Relaxed surfaces of ZnMg15O16 (Im-3m)

Miller indices refer to the conventional cell with roughly a = 8.4 Å. A slab's termination, or an adsorbate's site, needn't be the most stable one. Unless it was free, the lattice is the bulk crystal's, which may come from another functional.

A (100) slab (45 Mg, 48 O and 3 Zn atoms), relaxed in r2SCAN+rVV10 with the first 32 atoms held:
96
Lattice="8.3986 0 0 0 8.3986 0 0 0 24.8415" pbc="T T F"
O 0 0 11.406
Mg 2.1 0 11.382
O 4.199 0 11.383
Mg 6.299 0 11.382
Mg 0 2.1 11.382
O 2.1 2.1 11.383
Mg 4.199 2.1 11.383
O 6.299 2.1 11.383
O 0 4.199 11.383
Mg 2.1 4.199 11.383
O 4.199 4.199 11.359
Mg 6.299 4.199 11.383
Mg 0 6.299 11.382
O 2.1 6.299 11.383
Mg 4.199 6.299 11.383
O 6.299 6.299 11.383
Mg 0 0 13.482
O 2.1 0 13.482
Mg 4.199 0 13.482
O 6.299 0 13.482
O 0 2.1 13.482
Mg 2.1 2.1 13.482
O 4.199 2.076 13.482
Mg 6.299 2.1 13.482
Mg 0 4.199 13.482
O 2.076 4.199 13.482
Zn 4.199 4.199 13.482
O 6.322 4.199 13.482
O 0 6.299 13.482
Mg 2.1 6.299 13.482
O 4.199 6.322 13.482
Mg 6.299 6.299 13.482
O 0 0 7.119
Mg 2.099 0 7.203
O 4.199 0 7.158
Mg 6.299 0 7.203
Mg 0 2.099 7.203
O 2.098 2.098 7.167
Mg 4.199 2.098 7.205
O 6.301 2.098 7.167
O 0 4.199 7.158
Mg 2.098 4.199 7.205
O 4.199 4.199 7.159
Mg 6.301 4.199 7.205
Mg 0 6.299 7.203
O 2.098 6.301 7.167
Mg 4.199 6.301 7.205
O 6.301 6.301 7.167
Zn 0 0 9.266
O 2.123 0 9.287
Mg 4.199 0 9.28
O 6.276 0 9.287
O 0 2.123 9.287
Mg 2.099 2.099 9.281
O 4.199 2.1 9.285
Mg 6.299 2.099 9.281
Mg 0 4.199 9.28
O 2.1 4.199 9.285
Mg 4.199 4.199 9.27
O 6.299 4.199 9.285
O 0 6.276 9.287
Mg 2.099 6.299 9.281
O 4.199 6.299 9.285
Mg 6.299 6.299 9.281
O 0 0 15.547
Mg 2.096 0 15.584
O 4.199 0 15.582
Mg 6.302 0 15.584
Mg 0 2.096 15.584
O 2.1 2.1 15.58
Mg 4.199 2.101 15.588
O 6.298 2.1 15.58
O 0 4.199 15.582
Mg 2.101 4.199 15.588
O 4.199 4.199 15.608
Mg 6.298 4.199 15.588
Mg 0 6.302 15.584
O 2.1 6.298 15.58
Mg 4.199 6.298 15.588
O 6.298 6.298 15.58
Zn 0 0 17.666
O 2.109 0 17.701
Mg 4.199 0 17.662
O 6.29 0 17.701
O 0 2.109 17.701
Mg 2.096 2.096 17.666
O 4.199 2.097 17.709
Mg 6.303 2.096 17.666
Mg 0 4.199 17.662
O 2.097 4.199 17.709
Mg 4.199 4.199 17.68
O 6.302 4.199 17.709
O 0 6.29 17.701
Mg 2.096 6.303 17.666
O 4.199 6.302 17.709
Mg 6.303 6.303 17.666

A (211) slab (45 Mg, 48 O and 3 Zn atoms), relaxed in r2SCAN+rVV10:
96
Lattice="7.2734 0 0 0 11.8773 0 0 0 24.6063" pbc="T T F"
O 3.302 5.804 7.209
O 3.321 9.037 7.206
Mg 7.011 5.814 7.4
Mg 7.042 8.981 7.381
Mg 2.526 7.426 7.918
O 6.095 7.411 7.903
O 5.816 1.495 8.083
O 6.018 10.302 8.122
O 5.982 4.498 8.157
Mg 2.339 4.562 8.214
Mg 2.368 10.295 8.202
Mg 2.312 1.478 8.298
Mg 4.692 5.913 8.674
Mg 4.705 8.925 8.673
Zn 5.031 11.826 8.745
O 1.308 3 8.818
O 1.092 5.961 8.844
O 1.109 8.881 8.83
O 1.318 11.84 8.832
Mg 4.979 3.004 8.893
Mg 7.187 1.473 9.556
O 3.587 1.543 9.739
O 3.61 4.44 9.75
O 3.614 7.427 9.697
O 3.622 10.417 9.746
Mg 7.224 10.411 9.747
Mg 7.215 4.435 9.755
Mg 7.215 7.422 9.769
Mg 2.438 0 10.637
Mg 2.425 2.981 10.643
O 6.076 2.971 10.623
Mg 2.417 5.971 10.622
O 6.033 5.957 10.603
Mg 2.427 8.893 10.62
O 6.053 8.893 10.614
O 6.094 11.874 10.632
O 1.213 1.486 11.419
Mg 4.861 1.48 11.421
O 1.223 4.449 11.417
Mg 4.851 4.479 11.436
O 1.23 7.447 11.416
Mg 4.85 7.43 11.404
O 1.217 10.385 11.426
Mg 4.859 10.385 11.418
Mg 0 0.026 12.303
O 3.637 0.007 12.303
Mg 0 2.941 12.303
O 3.637 2.978 12.303
Zn 0 5.941 12.303
O 3.637 5.955 12.303
Mg 0 8.91 12.303
O 3.637 8.908 12.303
Mg 2.412 1.48 13.186
O 6.06 1.486 13.187
O 6.05 4.449 13.189
Mg 2.422 4.479 13.171
Mg 2.424 7.43 13.202
O 6.044 7.447 13.19
Mg 2.415 10.385 13.189
O 6.057 10.385 13.18
Mg 4.836 0 13.97
O 1.197 2.971 13.984
Mg 4.848 2.981 13.963
O 1.24 5.957 14.003
Mg 4.857 5.971 13.984
O 1.22 8.893 13.992
Mg 4.847 8.893 13.987
O 1.179 11.874 13.975
Mg 0.059 7.422 14.837
O 3.686 1.543 14.867
Mg 0.059 4.435 14.851
O 3.664 4.44 14.857
O 3.659 7.427 14.909
Mg 0.049 10.411 14.859
O 3.652 10.417 14.86
Mg 0.086 1.473 15.05
Mg 2.295 3.004 15.713
O 5.965 3 15.788
O 6.182 5.961 15.762
O 6.164 8.881 15.777
O 5.956 11.84 15.775
Mg 2.582 5.913 15.933
Mg 2.568 8.925 15.933
Zn 2.242 11.826 15.861
Mg 4.961 1.478 16.309
O 1.291 4.498 16.45
Mg 4.934 4.562 16.392
Mg 4.905 10.295 16.404
O 1.458 1.495 16.523
O 1.256 10.302 16.485
O 1.178 7.411 16.703
Mg 4.747 7.426 16.689
Mg 0.263 5.814 17.206
Mg 0.231 8.981 17.225
O 3.972 5.804 17.397
O 3.953 9.037 17.4

A (310) slab (60 Mg, 64 O and 4 Zn atoms), relaxed in r2SCAN+rVV10 with the first 48 atoms held:
128
Lattice="8.3986 0 0 -4.1993 13.2793 0 0 0 24.2869" pbc="T T F"
O 0 3.298 10.473
Mg 2.1 3.32 10.48
O 4.199 3.32 10.48
Mg 6.299 3.32 10.48
Mg -2.1 9.959 10.48
O 0 9.959 10.48
Mg 2.1 9.959 10.48
O 4.199 9.952 10.502
Zn 0 5.312 11.144
O 2.123 5.312 11.144
Mg 4.199 5.312 11.144
O 6.276 5.312 11.144
O -2.1 11.951 11.144
Mg 0 11.951 11.144
O 2.1 11.951 11.144
Mg 4.199 11.951 11.144
O 0 0.664 11.808
Mg 2.1 0.664 11.808
O 4.199 0.671 11.786
Mg 6.299 0.664 11.808
Mg -2.1 7.303 11.808
O 0 7.326 11.815
Mg 2.1 7.303 11.808
O 4.199 7.304 11.808
Mg 0 2.656 12.472
O 2.1 2.656 12.472
Mg 4.199 2.656 12.472
O 6.299 2.656 12.472
O -2.1 9.295 12.472
Mg 0 9.295 12.472
O 2.1 9.295 12.472
Mg 4.199 9.295 12.472
Mg 2.1 4.648 13.136
O 4.199 4.648 13.136
Mg 6.299 4.648 13.136
Mg -2.1 11.288 13.136
O 0 11.265 13.128
Mg 2.1 11.288 13.136
O 4.199 11.287 13.136
O 0 4.64 13.158
Mg 0 0 13.8
O 2.076 0 13.8
Zn 4.199 0 13.8
O 6.322 0 13.8
O -2.1 6.64 13.8
Mg 0 6.64 13.8
O 2.1 6.64 13.8
Mg 4.199 6.64 13.8
O 2.101 0.204 7.114
O 6.298 0.204 7.114
O -2.107 6.859 7.097
O 2.107 6.859 7.097
Mg 0 0.234 7.183
Mg 4.199 0.251 7.185
Mg 0 6.907 7.16
Mg 4.199 6.892 7.174
O 0 2.08 7.848
O 4.199 2.088 7.848
O 0 8.733 7.843
O 4.199 8.729 7.846
Mg 2.096 2.058 7.874
Mg 6.303 2.058 7.874
Mg -2.102 8.71 7.87
Mg 2.102 8.71 7.87
O 2.098 3.968 8.513
O 6.3 3.968 8.513
O -2.078 10.61 8.513
O 2.078 10.61 8.513
Zn 4.199 10.598 8.54
Mg 0 3.949 8.552
Mg 4.199 3.948 8.552
Mg 0 10.589 8.554
O 0 5.971 8.979
Mg 2.096 5.957 8.983
O 4.199 5.965 9.019
Mg 6.302 5.957 8.983
Mg -2.099 12.592 8.995
O 0 12.604 9.03
Mg 2.099 12.592 8.995
O 4.199 12.615 9.042
Mg 0 1.324 9.831
O 2.099 1.318 9.831
Mg 4.199 1.33 9.822
O 6.3 1.318 9.831
O -2.099 7.956 9.827
Mg 0 7.961 9.825
O 2.099 7.956 9.827
Mg 4.199 7.969 9.832
O 0 2.003 14.449
Mg 2.101 1.992 14.446
Mg 6.298 1.992 14.446
Mg -2.102 8.629 14.447
O 0 8.642 14.444
Mg 2.102 8.629 14.447
O 4.199 8.654 14.419
O 4.199 2.033 14.455
Mg 0 4.004 15.293
O 2.103 4.001 15.256
Mg 4.199 4.006 15.29
O 6.295 4.001 15.256
O -2.101 10.635 15.252
Mg 0 10.639 15.281
O 2.101 10.635 15.252
Mg 4.199 10.637 15.271
Mg 2.096 6.016 15.732
Mg 6.303 6.016 15.732
Mg -2.098 12.649 15.726
Mg 2.098 12.649 15.726
O 0 5.987 15.767
O 4.199 6 15.776
O 0 12.619 15.799
O 4.199 12.625 15.775
O 2.102 1.232 16.422
O 6.296 1.232 16.422
Mg 0 1.256 16.402
Mg 4.199 1.259 16.398
O -2.059 7.871 16.425
Mg 0 7.897 16.402
O 2.059 7.871 16.425
Zn 4.199 7.897 16.428
Mg 2.101 3.064 17.096
Mg 6.298 3.064 17.096
Mg -2.092 9.695 17.093
Mg 2.092 9.695 17.093
O 0 3.106 17.172
O 4.199 3.111 17.171
O 4.199 9.74 17.173
O 0 9.756 17.169

A (210) slab (90 Mg, 96 O and 6 Zn atoms), relaxed in r2SCAN+rVV10 with the first 64 atoms held:
192
Lattice="8.3986 0 0 0 18.7797 0 0 0 24.6801" pbc="T T F"
Mg 0 0 10.937
O 2.1 0 10.937
Mg 4.199 0 10.937
O 6.299 0 10.937
O 0 4.705 10.916
Mg 2.1 4.695 10.937
O 4.199 4.695 10.937
Mg 6.299 4.695 10.937
Mg 0 9.39 10.937
O 2.076 9.39 10.937
Zn 4.199 9.39 10.937
O 6.322 9.39 10.937
Mg 2.1 14.085 10.937
O 4.199 14.085 10.937
Mg 6.299 14.085 10.937
O 0 14.074 10.958
O 0 1.857 11.865
Mg 2.1 1.878 11.876
O 4.199 1.878 11.876
Mg 6.299 1.878 11.876
Mg 0 6.573 11.876
O 2.1 6.573 11.876
Mg 4.199 6.573 11.876
O 6.299 6.573 11.876
O 0 11.268 11.876
Mg 2.1 11.268 11.876
O 4.199 11.289 11.886
Mg 6.299 11.268 11.876
Mg 0 15.963 11.876
O 2.1 15.963 11.876
Mg 4.199 15.963 11.876
O 6.299 15.963 11.876
Zn 0 3.756 12.815
O 2.123 3.756 12.815
Mg 4.199 3.756 12.815
O 6.276 3.756 12.815
O 4.199 8.44 12.836
O 0 8.451 12.815
Mg 2.1 8.451 12.815
Mg 6.299 8.451 12.815
Mg 0 13.146 12.815
O 2.1 13.146 12.815
Mg 4.199 13.146 12.815
O 6.299 13.146 12.815
O 0 17.841 12.815
Mg 2.1 17.841 12.815
Mg 6.299 17.841 12.815
O 4.199 17.851 12.794
O 4.199 15.003 13.743
Mg 0 0.939 13.754
O 2.1 0.939 13.754
Mg 4.199 0.939 13.754
O 6.299 0.939 13.754
Mg 2.1 5.634 13.754
O 4.199 5.634 13.754
Mg 6.299 5.634 13.754
O 0 5.655 13.764
Mg 0 10.329 13.754
O 2.1 10.329 13.754
Mg 4.199 10.329 13.754
O 6.299 10.329 13.754
O 0 15.024 13.754
Mg 2.1 15.024 13.754
Mg 6.299 15.024 13.754
O 0 16.132 7.132
O 2.129 2.022 7.177
O 6.269 2.022 7.177
O 0 6.732 7.169
O 4.199 6.733 7.174
O 2.095 11.428 7.162
O 6.303 11.428 7.162
Mg 0 11.454 7.243
Mg 4.199 11.475 7.233
O 4.199 16.126 7.165
Mg 2.109 16.161 7.249
Mg 6.29 16.161 7.249
Mg 0 2.057 7.253
Zn 4.199 2.06 7.254
Mg 2.103 6.771 7.253
Mg 6.296 6.771 7.253
Mg 2.113 3.72 8.208
Mg 6.285 3.72 8.208
O 0 3.754 8.178
O 4.199 3.775 8.211
Mg 0 8.419 8.214
Mg 4.199 8.425 8.217
O 2.101 8.462 8.202
O 6.298 8.462 8.202
O 0 13.147 8.187
Mg 2.101 13.115 8.209
Mg 6.298 13.115 8.209
O 4.199 13.159 8.19
Mg 0 17.801 8.216
O 2.095 17.849 8.198
Mg 4.199 17.823 8.197
O 6.304 17.849 8.198
Mg 0 5.627 8.929
Mg 4.199 5.634 8.944
Mg 2.102 10.328 8.939
O 4.199 10.337 8.932
Mg 6.296 10.328 8.939
Zn 0 15.028 8.896
Mg 4.199 15.024 8.942
O 0 0.935 8.957
Mg 2.11 0.928 8.954
O 4.199 0.918 9.025
Mg 6.289 0.928 8.954
O 2.098 5.623 8.965
O 6.3 5.623 8.965
O 0 10.324 8.965
O 2.125 15.017 8.965
O 6.273 15.017 8.965
Mg 0 2.826 10.03
O 2.096 2.808 10.029
Mg 4.199 2.819 10.035
O 6.303 2.808 10.029
O 0 7.5 10.029
Mg 2.098 7.521 10.031
O 4.199 7.478 10.022
Mg 6.3 7.521 10.031
Mg 0 12.221 10.032
O 2.101 12.195 10.026
Mg 4.199 12.212 10.025
O 6.298 12.195 10.026
O 0 16.914 10.043
Mg 2.1 16.906 10.029
O 4.199 16.891 10.026
Mg 6.299 16.906 10.029
O 0 12.23 14.642
O 0 2.82 14.681
Mg 2.097 2.812 14.661
O 4.199 2.832 14.663
Mg 6.301 2.812 14.661
Mg 0 7.509 14.662
O 2.098 7.525 14.662
Mg 4.199 7.502 14.669
O 6.301 7.525 14.662
Mg 2.097 12.196 14.659
O 4.199 12.219 14.658
Mg 6.302 12.196 14.659
Mg 0 16.894 14.66
O 2.075 16.912 14.661
Zn 4.199 16.885 14.662
O 6.324 16.912 14.661
O 0 0.01 15.723
Mg 2.103 0.011 15.747
O 4.199 0.04 15.74
Mg 6.296 0.011 15.747
Mg 0 4.709 15.75
O 2.096 4.709 15.717
Mg 4.199 4.707 15.744
O 6.302 4.709 15.717
O 0 9.399 15.709
Mg 2.102 9.399 15.746
O 4.199 9.395 15.713
Mg 6.297 9.399 15.746
Mg 0 14.084 15.736
O 2.098 14.09 15.721
Mg 4.199 14.083 15.744
O 6.3 14.09 15.721
Mg 0 1.911 16.496
O 2.097 1.876 16.499
Mg 4.199 1.929 16.486
O 6.301 1.876 16.499
O 0 6.578 16.5
Mg 2.096 6.615 16.482
O 4.199 6.567 16.497
Mg 6.302 6.615 16.482
Zn 0 11.295 16.505
O 2.135 11.256 16.489
Mg 4.199 11.299 16.476
O 6.264 11.256 16.489
O 0 15.943 16.5
O 4.199 15.936 16.52
Mg 2.1 15.995 16.478
Mg 6.299 15.995 16.478
Mg 2.098 3.573 17.436
Mg 6.3 3.573 17.436
Mg 0 8.286 17.442
Mg 4.199 8.264 17.435
Mg 2.106 12.942 17.434
Mg 6.292 12.942 17.434
Mg 0 17.645 17.431
Mg 4.199 17.654 17.426
O 0 3.612 17.523
O 4.199 3.617 17.52
O 2.102 8.306 17.517
O 6.297 8.306 17.517
O 0 12.983 17.529
O 4.199 12.992 17.519
O 2.1 17.685 17.512
O 6.298 17.685 17.512
